Relaxed structures from a DFT study of an O vacancy near the interface of Al2O3 on GaN(0001)

They can include metastable forms and reference structures, such as a clean host or a free molecule. Learned potentials proposed many of the starting structures, and made any amorphous part.

A periodic cell (Al52Ga75H4N75O78, charge +1, net moment 1 μB), relaxed in r2SCAN:
284
Lattice="11.4785 0 0 -0.4415 11.47 0 -0.3313 -0.3754 23.6772" pbc="T T T"
N 0.791 10.088 0.032
N 8.763 2.433 0.122
N 2.527 4.009 0.089
N 10.978 4.79 0.136
N 6.977 8.528 0.119
N 6.543 0.164 0.229
N 0.342 1.685 0.186
N 4.731 6.272 0.164
N 1.684 7.066 0.244
N 10.021 7.825 0.249
N 3.902 9.373 0.191
N 9.151 10.88 0.276
Ga 5.149 1.469 0.684
Ga 2.16 2.196 0.712
Ga 7.358 3.706 0.666
Ga 6.554 6.714 0.723
Ga 10.5 3.01 0.786
Ga 4.311 4.466 0.752
Ga 1.238 5.251 0.824
Ga 9.576 5.989 0.759
Ga 3.474 7.583 0.83
Ga 0.337 8.354 0.818
Ga 5.663 9.82 0.831
Ga 2.537 10.63 0.755
Ga 10.966 11.336 0.798
Ga 8.305 0.714 0.867
Ga 8.688 9.078 0.881
N 7.4 3.726 2.649
N 5.188 1.435 2.661
N 2.114 2.201 2.675
N 10.508 2.971 2.724
N 4.312 4.485 2.705
N 9.605 6.01 2.713
N 6.539 6.774 2.686
N 0.347 8.326 2.75
N 2.539 10.62 2.71
N 10.952 11.373 2.735
N 8.289 0.686 2.781
N 1.233 5.265 2.753
N 3.437 7.563 2.757
N 8.723 9.086 2.793
N 5.654 9.844 2.754
Ga 5.643 3.211 3.332
Ga 4.769 6.27 3.349
Ga 6.51 0.178 3.374
Ga 3.432 0.934 3.351
Ga 0.358 1.693 3.368
Ga 8.732 2.481 3.371
Ga 2.553 3.974 3.368
Ga 10.94 4.753 3.384
Ga 7.843 5.495 3.351
Ga 1.672 7.047 3.399
Ga 10.056 7.793 3.382
Ga 6.96 8.553 3.397
Ga 3.869 9.355 3.378
Ga 0.792 10.107 3.402
Ga 9.182 10.877 3.404
N 6.519 0.175 5.316
N 3.425 0.932 5.304
N 0.349 1.689 5.319
N 8.741 2.466 5.321
N 5.647 3.219 5.286
N 2.543 3.98 5.32
N 10.942 4.747 5.333
N 7.85 5.511 5.298
N 4.763 6.286 5.299
N 1.664 7.041 5.34
N 10.063 7.8 5.328
N 6.967 8.579 5.335
N 3.869 9.354 5.321
N 0.784 10.1 5.341
N 9.186 10.875 5.344
Ga 4.319 4.496 5.926
Ga 11.392 -0.089 5.997
Ga 8.29 0.677 5.965
Ga 5.188 1.443 5.952
Ga 2.106 2.197 5.98
Ga 10.51 2.96 5.98
Ga 7.408 3.733 5.953
Ga 1.225 5.257 5.988
Ga 9.61 6.019 5.966
Ga 6.532 6.788 5.95
Ga 3.435 7.562 5.951
Ga 0.343 8.316 5.989
Ga 8.746 9.084 5.973
Ga 5.637 9.863 5.962
Ga 2.545 10.624 5.978
N -0.073 -0.099 7.949
N 8.294 0.666 7.914
N 5.177 1.448 7.896
N 2.098 2.197 7.937
N 10.519 2.948 7.938
N 7.416 3.736 7.899
N 4.316 4.508 7.868
N 9.607 6.017 7.913
N 6.543 6.809 7.89
N 3.428 7.57 7.897
N 0.347 8.309 7.94
N 8.766 9.086 7.92
N 5.634 9.877 7.906
N 2.534 10.626 7.923
N 1.218 5.257 7.956
Ga 8.738 2.449 8.544
Ga 5.637 3.231 8.508
Ga 2.573 3.976 8.543
Ga 4.77 6.298 8.488
Ga 6.98 8.612 8.516
Ga 3.865 9.36 8.542
Ga 6.512 0.2 8.559
Ga 3.425 0.928 8.587
Ga 0.35 1.667 8.63
Ga 10.905 4.745 8.578
Ga 7.843 5.524 8.559
Ga 1.679 7.053 8.575
Ga 10.066 7.784 8.585
Ga 0.792 10.08 8.615
Ga 9.195 10.876 8.578
N 5.634 3.254 10.434
N 4.782 6.322 10.409
N 6.991 8.663 10.448
N 6.487 0.251 10.507
N 3.4 0.926 10.543
N 8.74 2.451 10.483
N 2.602 3.976 10.505
N 7.815 5.531 10.52
N 10.07 7.752 10.539
N 3.854 9.374 10.482
N 9.218 10.886 10.524
N 0.346 1.637 10.627
N 10.877 4.743 10.552
N 1.699 7.029 10.56
N 0.803 10.02 10.579
Ga 1.225 5.216 11.003
Ga 10.476 2.928 11.141
Ga 7.394 3.718 11.055
Ga 4.379 4.559 11.067
Ga 6.511 6.867 11.07
Ga 3.491 7.586 11.089
Ga 8.775 9.11 11.089
Ga 5.635 9.921 11.059
Ga 8.281 0.667 11.18
Ga 5.145 1.524 11.176
Ga 2.124 2.214 11.203
Ga 0.34 8.238 11.249
Ga 2.54 10.612 11.21
Ga 9.536 6.018 11.27
Ga -0.509 11.273 11.295
H 8.318 0.612 12.714
O 1.097 5.034 12.836
O 6.583 7.382 12.838
O 7.323 3.377 12.886
O 4.784 4.793 12.908
O 3.883 7.508 12.893
O 9.076 8.968 12.922
O 5.343 9.992 12.877
O 4.784 1.959 12.951
O 1.835 2.459 13.045
O 10.397 3.012 13.084
O 9.031 6.13 13.133
O -0.244 10.72 13.095
O 2.564 10.842 13.098
O 0.222 7.864 13.164
Al 5.609 3.33 13.742
Al 8.143 7.675 13.656
Al 0.514 3.592 13.787
Al 5.297 8.38 13.803
Al 8.738 2.913 13.888
Al 4.026 6.064 13.921
Al 0.833 6.386 13.933
Al 4.177 10.888 13.933
Al 10.576 9.216 14.056
Al 1.137 11.155 14.305
Al 2.853 2.418 14.518
O 8.652 1.344 14.758
O -0.298 5.25 14.833
O 2.421 6.207 14.758
Al 9.337 5.736 14.905
O 6.966 8.616 14.857
O 5.535 0.475 15.005
O 4.113 3.637 14.987
O 4.261 9.421 14.978
O 5.073 6.856 15.08
O 9.635 7.621 15.106
O 0.412 0.797 15.174
O 3.039 0.766 15.228
O 6.634 2.996 15.246
O 8.978 4.017 15.206
O 0.718 9.641 15.237
O 9.449 10.246 15.218
Al 10.141 0.504 15.37
O 1.358 3.16 15.363
Al 7.019 1.188 15.584
O 7.53 5.945 15.671
Al 7.962 9.642 15.931
Al 6.497 7.321 16.128
Al 7.464 4.23 16.306
Al 4.499 0.848 16.486
Al 2.422 6.496 16.502
O 7.26 11.096 16.548
Al 0.622 1.981 16.624
Al -0.167 5.07 16.634
Al 4.354 3.985 16.714
Al 4.078 9.16 16.666
O 10.322 1.425 16.858
O 0.754 6.487 16.919
O 2.594 8.219 16.857
Al 0.985 9.104 16.885
O 9.73 5.836 16.997
Al 9.608 7.613 17.002
O 7.969 8.291 17.098
O 6.147 1.436 17.209
O 3.828 2.387 17.261
O 5.925 4.542 17.396
O 3.236 5.227 17.414
O 5.345 8.068 17.378
O 10.779 8.874 17.442
O -0.043 3.549 17.508
O 3.978 10.761 17.459
O 8.491 3.84 17.815
Al 9.567 2.477 18.025
Al 7.154 0.36 18.062
O 1.528 1.415 18.115
O 1.564 9.868 18.474
Al 9.066 5.369 18.739
O 8.479 1.203 18.77
Al 3.26 2.318 18.923
O 9.66 7.227 19.057
Al 5.081 7.681 19.088
Al 10.277 9.309 19.107
Al 1.533 -0.009 19.199
Al 5.86 4.641 19.213
O 5.915 10.779 19.245
O 2.13 3.692 19.326
O 8.688 10.126 19.346
Al 4.087 10.668 19.343
O -0.626 11.026 19.283
Al 0.307 3.476 19.388
Al 2.903 5.339 19.356
O 4.631 6.021 19.425
O 3.762 8.83 19.438
O 10.571 2.191 19.503
O 10.727 4.976 19.454
O 1.67 6.668 19.46
Al 9.866 0.501 19.647
O 3.393 0.619 19.601
Al 1.945 8.464 19.645
O 4.81 3.237 19.681
O 7.534 5.166 19.821
Al -0.196 6.684 19.809
Al 7.127 9.663 19.838
O 6.551 8.037 19.99
O 0.111 8.515 20.078
O 1.569 -0.249 21.134
O 0.555 3.632 21.309
O 2.989 5.17 21.299
O 3.987 10.663 21.332
O 9.311 0.613 21.39
O 6.923 2.673 21.408
O 5.667 4.812 21.529
O 2.034 8.687 21.464
O 3.393 2.306 21.572
Al 5.158 3.011 21.567
O 9.137 3.774 21.571
Al 7.47 4.546 21.6
O 10.755 6.348 21.556
O 7.2 9.811 21.616
Al 3.15 0.478 21.679
O 4.799 7.69 21.736
O 10.045 9.322 21.727
Al 0.478 9.624 21.762
Al 8.503 2.124 21.934
Al 2.227 3.664 21.884
Al 10.667 4.554 21.94
Al 6.578 8.138 21.898
Al 4.407 5.952 21.984
Al 3.645 9.051 22.018
Al 9.629 7.595 22.106
Al 8.749 10.478 22.141
H 0.005 1.294 22.842
H 6.24 -0.271 22.887
H 1.359 6.709 22.901
N 5.258 2.846 23.635
N 7.541 5.096 23.585
N 3.086 0.51 23.651

A periodic cell (Al52Ga75H4N75O78, charge -2), relaxed in r2SCAN:
284
Lattice="11.4785 0 0 -0.4415 11.47 0 -0.3313 -0.3754 23.6772" pbc="T T T"
N 7.864 5.516 -0.002
N 0.79 10.085 0.012
N 8.734 2.459 0.09
N 2.522 4.005 0.063
N 10.947 4.787 0.113
N 4.753 6.266 0.143
N 6.969 8.553 0.143
N 6.538 0.174 0.213
N 0.333 1.69 0.169
N 1.68 7.059 0.223
N 10.023 7.835 0.245
N 3.911 9.363 0.172
N 9.154 10.892 0.267
Ga 5.157 1.484 0.664
Ga 2.156 2.192 0.693
Ga 7.351 3.741 0.659
Ga 4.31 4.469 0.737
Ga 2.542 10.622 0.732
Ga 8.297 0.733 0.843
Ga 10.471 3.007 0.761
Ga 1.222 5.242 0.792
Ga 9.579 6.015 0.792
Ga 6.55 6.757 0.766
Ga 3.477 7.571 0.803
Ga 0.325 8.351 0.796
Ga 5.671 9.831 0.818
Ga 10.967 11.338 0.786
Ga 8.687 9.088 0.881
N 5.181 1.445 2.648
N 2.107 2.203 2.658
N 10.495 2.973 2.707
N 7.39 3.736 2.652
N 4.303 4.492 2.695
N 1.222 5.265 2.728
N 9.604 6.019 2.736
N 6.526 6.789 2.719
N 3.432 7.563 2.737
N 0.343 8.329 2.736
N 2.536 10.621 2.692
N 10.949 11.376 2.725
N 8.282 0.695 2.766
N 8.719 9.095 2.799
N 5.646 9.857 2.751
Ga 3.427 0.936 3.336
Ga 5.635 3.218 3.327
Ga 6.502 0.188 3.366
Ga 0.349 1.698 3.353
Ga 8.719 2.488 3.366
Ga 2.544 3.977 3.353
Ga 10.935 4.75 3.379
Ga 7.834 5.501 3.359
Ga 4.756 6.273 3.354
Ga 1.665 7.048 3.381
Ga 10.054 7.805 3.387
Ga 6.952 8.571 3.404
Ga 3.865 9.357 3.366
Ga 0.79 10.109 3.389
Ga 9.175 10.889 3.396
N 6.511 0.18 5.315
N 3.42 0.933 5.296
N 0.34 1.692 5.311
N 8.729 2.469 5.323
N 5.638 3.222 5.288
N 2.536 3.982 5.312
N 10.934 4.748 5.332
N 7.841 5.514 5.311
N 4.753 6.287 5.307
N 1.657 7.042 5.329
N 10.055 7.806 5.336
N 6.959 8.586 5.346
N 3.862 9.354 5.318
N 0.777 10.102 5.335
N 9.175 10.881 5.343
Ga 4.309 4.497 5.928
Ga 3.424 7.565 5.949
Ga 11.383 -0.086 5.988
Ga 8.279 0.681 5.969
Ga 5.179 1.447 5.951
Ga 2.098 2.199 5.97
Ga 10.499 2.962 5.977
Ga 7.397 3.736 5.959
Ga 1.218 5.259 5.981
Ga 9.604 6.021 5.968
Ga 6.522 6.794 5.954
Ga 0.338 8.318 5.986
Ga 8.738 9.091 5.977
Ga 5.627 9.87 5.965
Ga 2.537 10.626 5.97
N -0.088 -0.099 7.947
N 8.277 0.669 7.928
N 5.165 1.451 7.903
N 2.087 2.197 7.936
N 10.503 2.951 7.941
N 7.4 3.738 7.916
N 4.307 4.509 7.878
N 9.596 6.018 7.922
N 6.531 6.815 7.902
N 3.415 7.572 7.902
N 0.336 8.31 7.943
N 8.753 9.09 7.93
N 5.621 9.886 7.918
N 2.523 10.625 7.924
N 1.207 5.259 7.956
Ga 5.622 3.23 8.522
Ga 2.56 3.979 8.539
Ga 4.757 6.301 8.492
Ga 6.967 8.619 8.523
Ga 3.853 9.36 8.543
Ga 6.497 0.207 8.576
Ga 3.414 0.927 8.582
Ga 0.334 1.667 8.621
Ga 8.727 2.451 8.551
Ga 10.898 4.745 8.582
Ga 7.832 5.528 8.565
Ga 1.667 7.052 8.578
Ga 10.056 7.785 8.589
Ga 0.778 10.082 8.612
Ga 9.182 10.879 8.583
N 4.77 6.325 10.42
N 6.461 0.263 10.541
N 3.389 0.918 10.549
N 8.729 2.45 10.498
N 5.617 3.247 10.465
N 2.595 3.973 10.506
N 7.802 5.532 10.538
N 6.976 8.671 10.462
N 3.845 9.371 10.49
N 9.203 10.886 10.536
N 0.325 1.627 10.622
N 10.867 4.74 10.568
N 1.689 7.024 10.573
N 10.057 7.75 10.55
N 0.789 10.015 10.583
Ga 1.216 5.209 11.008
Ga 10.469 2.926 11.148
Ga 7.384 3.717 11.062
Ga 4.364 4.566 11.077
Ga 6.499 6.873 11.074
Ga 3.477 7.586 11.099
Ga 8.764 9.108 11.094
Ga 5.616 9.928 11.076
Ga 8.268 0.667 11.191
Ga 5.104 1.532 11.212
Ga 2.099 2.207 11.166
Ga 2.525 10.602 11.206
Ga 9.528 6.016 11.282
Ga 0.33 8.231 11.256
Ga -0.521 11.267 11.3
H 8.3 0.607 12.727
O 6.567 7.391 12.847
O 7.31 3.352 12.898
O 4.801 4.816 12.92
O 1.119 5.007 12.851
O 3.873 7.517 12.91
O 9.065 8.965 12.934
O 5.316 10.004 12.899
O 4.661 2.032 13.017
O 1.836 2.412 13.01
O 10.412 2.994 13.107
O -0.255 10.695 13.107
O 2.55 10.818 13.098
O 9.013 6.133 13.16
O 0.214 7.843 13.18
Al 8.127 7.675 13.661
Al 5.618 3.364 13.77
Al 0.561 3.541 13.783
Al 5.286 8.391 13.814
Al 8.747 2.913 13.896
Al 4.029 6.072 13.933
Al 0.84 6.366 13.937
Al 4.142 10.891 13.975
Al 10.568 9.19 14.071
Al 1.133 11.121 14.298
Al 2.985 2.37 14.388
O 8.67 1.344 14.766
O 2.426 6.203 14.773
O -0.286 5.253 14.853
Al 9.346 5.748 14.924
O 6.965 8.626 14.864
O 5.567 0.478 14.997
O 4.145 3.656 15.005
O 4.254 9.422 15.003
O 5.077 6.866 15.086
O 9.647 7.639 15.119
O 3.107 0.728 15.19
O 0.449 0.772 15.179
O 8.971 4.031 15.2
O 0.724 9.614 15.242
O 9.453 10.256 15.225
O 6.652 2.99 15.256
O 1.443 3.118 15.32
Al 10.172 0.512 15.365
Al 7.042 1.184 15.595
O 7.527 5.951 15.684
Al 7.97 9.647 15.938
Al 6.501 7.33 16.139
Al 7.462 4.234 16.313
Al 4.521 0.848 16.496
Al 2.431 6.502 16.514
Al 0.683 1.998 16.602
Al -0.149 5.106 16.648
O 7.265 11.097 16.557
Al 4.351 3.975 16.737
Al 4.084 9.162 16.692
O 10.361 1.483 16.818
O 0.752 6.547 16.915
O 2.608 8.218 16.866
Al 0.98 9.076 16.894
O 9.733 5.85 16.977
Al 9.619 7.634 17.024
O 7.972 8.292 17.093
O 6.163 1.437 17.214
O 3.833 2.372 17.276
O 5.929 4.53 17.403
O 3.231 5.225 17.427
O 5.346 8.063 17.376
O 10.768 8.916 17.449
O 0.044 3.583 17.486
O 3.995 10.766 17.466
O 8.515 3.84 17.796
Al 9.576 2.472 18.012
Al 7.163 0.361 18.079
O 1.533 1.397 18.104
O 1.568 9.854 18.469
O 8.513 1.199 18.736
Al 9.07 5.388 18.704
Al 3.297 2.319 18.959
O 9.691 7.249 19.023
Al 5.1 7.682 19.095
Al 10.269 9.311 19.137
Al 1.542 -0.02 19.195
Al 5.895 4.646 19.238
O 5.921 10.784 19.248
O 2.141 3.682 19.342
O 8.679 10.141 19.336
O -0.625 11.032 19.292
Al 0.32 3.494 19.372
O 10.725 4.985 19.414
Al 2.933 5.325 19.377
O 4.653 6.02 19.43
O 3.769 8.821 19.42
Al 4.104 10.664 19.366
O 10.581 2.214 19.483
O 1.681 6.647 19.468
O 3.403 0.605 19.589
Al 1.96 8.452 19.648
Al 9.873 0.515 19.669
O 4.802 3.269 19.664
O 7.551 5.264 19.729
Al -0.195 6.684 19.828
O 6.57 8.058 19.933
Al 7.127 9.679 19.867
O 0.132 8.509 20.074
O 1.584 -0.288 21.117
O 6.727 2.075 21.311
O 0.531 3.659 21.293
O 3.054 5.137 21.293
O 3.986 10.63 21.313
O 9.32 0.635 21.393
O 3.389 2.284 21.533
Al 5.231 2.923 21.549
O 5.807 4.756 21.49
O 10.718 6.326 21.541
O 2.059 8.656 21.461
O 8.956 3.849 21.558
O 7.225 9.773 21.629
Al 3.159 0.455 21.674
Al 7.6 5.14 21.662
O 4.859 7.65 21.71
O 10.018 9.275 21.695
Al 0.472 9.582 21.755
Al 8.338 2.129 21.886
Al 2.23 3.649 21.86
Al 10.591 4.528 21.92
Al 6.709 8.028 21.892
Al 4.493 5.905 21.963
Al 3.688 9.006 22.003
Al 9.485 7.519 22.085
Al 8.762 10.481 22.13
H -0.02 1.292 22.824
H 6.244 -0.234 22.869
H 1.353 6.705 22.88
N 3.09 0.507 23.633
N 5.258 2.867 23.618

A periodic cell (Al52Ga75H4N75O78, charge -1, net moment 1 μB), relaxed in r2SCAN:
284
Lattice="11.4785 0 0 -0.4415 11.47 0 -0.3313 -0.3754 23.6772" pbc="T T T"
N 0.807 10.127 0.047
N 8.682 2.533 0.124
N 2.49 4.036 0.077
N 6.532 0.17 0.247
N 0.303 1.735 0.203
N 10.858 4.857 0.151
N 4.828 6.257 0.187
N 6.968 8.536 0.217
N 3.912 9.369 0.194
N 1.716 7.08 0.269
N 10.112 7.914 0.334
N 9.144 10.93 0.297
Ga 5.149 1.483 0.664
Ga 2.141 2.218 0.695
Ga 7.273 3.875 0.695
Ga 4.305 4.48 0.741
Ga 2.555 10.639 0.745
Ga 10.426 3.064 0.783
Ga 1.177 5.277 0.799
Ga 6.772 6.623 0.816
Ga 3.539 7.562 0.818
Ga 5.682 9.809 0.844
Ga 10.96 11.365 0.797
Ga 8.282 0.776 0.854
Ga 9.457 6.14 0.867
Ga 0.386 8.395 0.854
Ga 8.693 9.101 0.897
N 5.188 1.454 2.664
N 2.112 2.214 2.672
N 10.499 2.992 2.735
N 7.399 3.74 2.725
N 4.309 4.495 2.714
N 1.23 5.276 2.746
N 2.552 10.635 2.714
N 10.959 11.391 2.746
N 8.29 0.71 2.786
N 9.64 6.04 2.838
N 6.547 6.787 2.792
N 3.455 7.567 2.761
N 0.381 8.351 2.795
N 8.736 9.109 2.83
N 5.654 9.866 2.785
Ga 3.436 0.95 3.337
Ga 5.642 3.225 3.34
Ga 6.51 0.197 3.367
Ga 0.352 1.715 3.354
Ga 8.726 2.498 3.384
Ga 2.552 3.989 3.352
Ga 10.953 4.765 3.405
Ga 7.86 5.509 3.404
Ga 4.78 6.276 3.357
Ga 1.689 7.054 3.395
Ga 10.08 7.831 3.412
Ga 6.968 8.573 3.409
Ga 3.877 9.363 3.373
Ga 0.807 10.133 3.406
Ga 9.182 10.901 3.398
N 6.522 0.19 5.323
N 3.428 0.943 5.303
N 0.352 1.7 5.319
N 8.748 2.474 5.346
N 5.645 3.228 5.307
N 2.545 3.989 5.319
N 4.763 6.292 5.322
N 1.672 7.046 5.349
N 3.871 9.361 5.33
N 10.955 4.75 5.365
N 7.858 5.519 5.356
N 10.074 7.823 5.367
N 6.974 8.596 5.362
N 0.791 10.117 5.354
N 9.19 10.892 5.353
Ga 5.189 1.452 5.948
Ga 4.318 4.504 5.926
Ga -0.084 -0.076 5.99
Ga 8.293 0.687 5.965
Ga 2.108 2.207 5.967
Ga 10.516 2.967 5.986
Ga 7.41 3.739 5.961
Ga 1.234 5.265 5.991
Ga 9.624 6.032 5.972
Ga 6.535 6.802 5.954
Ga 3.44 7.57 5.951
Ga 0.357 8.33 5.99
Ga 8.751 9.102 5.98
Ga 5.64 9.875 5.956
Ga 2.551 10.636 5.971
N -0.071 -0.094 7.949
N 8.296 0.67 7.92
N 5.178 1.45 7.897
N 2.1 2.201 7.933
N 10.523 2.953 7.949
N 7.416 3.738 7.914
N 4.317 4.513 7.874
N 9.614 6.024 7.927
N 6.544 6.818 7.904
N 3.431 7.575 7.904
N 0.355 8.315 7.946
N 8.769 9.095 7.934
N 5.635 9.885 7.908
N 2.536 10.63 7.923
N 1.224 5.262 7.966
Ga 8.741 2.451 8.54
Ga 5.635 3.233 8.502
Ga 2.576 3.978 8.537
Ga 4.772 6.302 8.486
Ga 6.98 8.62 8.515
Ga 3.868 9.366 8.534
Ga 6.515 0.204 8.553
Ga 3.425 0.931 8.575
Ga 0.353 1.668 8.624
Ga 10.91 4.75 8.578
Ga 7.847 5.531 8.553
Ga 1.683 7.058 8.573
Ga 10.071 7.792 8.583
Ga 0.794 10.086 8.608
Ga 9.198 10.883 8.579
N 5.629 3.25 10.43
N 4.782 6.32 10.411
N 6.989 8.669 10.449
N 6.491 0.25 10.502
N 3.4 0.92 10.529
N 8.744 2.452 10.478
N 2.604 3.971 10.499
N 7.815 5.534 10.519
N 10.072 7.755 10.538
N 3.857 9.376 10.474
N 9.219 10.889 10.527
N 0.347 1.631 10.618
N 10.879 4.744 10.556
N 1.701 7.029 10.559
N 0.801 10.018 10.573
Ga 7.393 3.718 11.036
Ga 1.23 5.214 10.995
Ga 10.48 2.926 11.133
Ga 4.378 4.557 11.062
Ga 6.512 6.871 11.065
Ga 3.492 7.59 11.078
Ga 8.775 9.111 11.086
Ga 5.633 9.926 11.062
Ga 8.282 0.671 11.175
Ga 5.145 1.514 11.158
Ga 2.124 2.207 11.185
Ga 0.342 8.236 11.246
Ga 2.539 10.607 11.196
Ga 9.538 6.022 11.267
Ga -0.509 11.269 11.296
H 8.316 0.62 12.709
O 1.124 5.02 12.826
O 6.578 7.39 12.83
O 4.774 1.911 12.938
O 7.31 3.346 12.852
O 4.781 4.775 12.907
O 3.884 7.518 12.88
O 9.072 8.966 12.915
O 5.325 10.014 12.875
O 1.83 2.435 13.021
O 10.404 2.989 13.07
O 9.035 6.139 13.123
O -0.254 10.701 13.092
O 2.547 10.818 13.075
O 0.23 7.843 13.151
Al 5.6 3.287 13.724
Al 8.137 7.676 13.654
Al 0.519 3.583 13.778
Al 5.292 8.402 13.803
Al 8.726 2.883 13.86
Al 4.043 6.076 13.899
Al 0.854 6.373 13.924
Al 4.148 10.918 13.942
Al 10.566 9.188 14.068
Al 1.133 11.111 14.296
Al 2.851 2.36 14.484
O 2.444 6.195 14.744
O 8.668 1.324 14.751
O -0.271 5.216 14.804
O 6.964 8.633 14.841
Al 9.353 5.738 14.897
O 5.551 0.465 15.013
O 4.112 3.56 14.955
O 4.245 9.432 14.969
O 8.961 4.027 15.128
O 5.085 6.868 15.051
O 9.66 7.635 15.08
O 3.073 0.706 15.182
O 0.443 0.766 15.183
O 6.656 2.951 15.191
O 0.712 9.6 15.219
O 9.443 10.249 15.209
O 1.379 3.126 15.336
Al 10.166 0.501 15.362
Al 7.037 1.166 15.594
O 7.528 5.949 15.641
Al 7.961 9.647 15.934
Al 6.504 7.329 16.119
Al 7.448 4.213 16.229
Al 4.514 0.836 16.5
Al 2.433 6.511 16.489
Al 0.641 1.988 16.635
Al -0.122 5.084 16.608
O 7.255 11.093 16.564
Al 4.279 3.943 16.674
Al 4.078 9.17 16.661
O 10.344 1.464 16.823
O 0.74 6.559 16.835
O 2.601 8.227 16.838
O 9.75 5.83 16.889
Al 0.971 9.079 16.883
Al 9.633 7.627 17.004
O 7.975 8.269 17.056
O 6.153 1.443 17.209
O 3.787 2.351 17.256
O 5.871 4.496 17.262
O 5.33 8.061 17.338
O 3.184 5.193 17.381
O 10.752 8.94 17.419
O 0.036 3.585 17.496
O 3.986 10.759 17.463
O 8.518 3.805 17.689
Al 9.544 2.443 18.013
Al 7.135 0.355 18.089
O 1.516 1.4 18.122
O 1.543 9.854 18.462
Al 9.073 5.373 18.574
O 8.489 1.185 18.748
Al 3.244 2.31 18.947
O 9.694 7.217 18.93
Al 5.809 4.621 19.056
Al 5.069 7.687 19.062
Al 10.254 9.329 19.11
Al 1.522 -0.026 19.207
O 5.9 10.794 19.27
O -0.65 11.046 19.294
Al 0.277 3.506 19.399
O 2.103 3.688 19.364
O 10.664 4.98 19.41
Al 2.913 5.323 19.39
O 4.63 6.008 19.354
O 1.655 6.641 19.443
O 3.732 8.813 19.417
O 8.661 10.13 19.375
Al 4.085 10.653 19.377
O 10.548 2.216 19.489
O 7.468 5.214 19.455
O 3.383 0.599 19.591
O 4.764 3.278 19.622
Al 9.842 0.515 19.704
Al 1.925 8.449 19.655
Al -0.226 6.681 19.821
O 6.498 8.087 19.914
Al 7.097 9.677 19.909
O 0.093 8.51 20.055
O 1.562 -0.279 21.128
Al 7.604 5.166 21.242
O 6.688 2.047 21.298
O 0.486 3.683 21.321
O 3.084 5.139 21.305
O 3.955 10.62 21.326
O 9.287 0.646 21.427
O 3.359 2.295 21.525
Al 5.218 2.936 21.539
O 8.889 3.881 21.542
O 5.851 4.742 21.504
O 2.023 8.656 21.471
O 10.831 6.341 21.56
Al 3.143 0.463 21.68
O 4.829 7.635 21.737
O 7.224 9.742 21.671
N 8.005 6.779 21.838
O 10.033 9.279 21.754
Al 0.454 9.598 21.783
Al 8.281 2.151 21.915
Al 2.205 3.67 21.863
Al 10.541 4.574 21.951
Al 4.534 5.885 22.011
Al 6.669 8.004 21.952
Al 3.663 8.992 22.015
Al 9.603 7.496 22.181
Al 8.751 10.474 22.157
H 6.242 -0.248 22.904
H -0.057 1.336 22.859
H 1.363 6.738 22.926
N 3.073 0.524 23.649
N 5.206 2.847 23.616
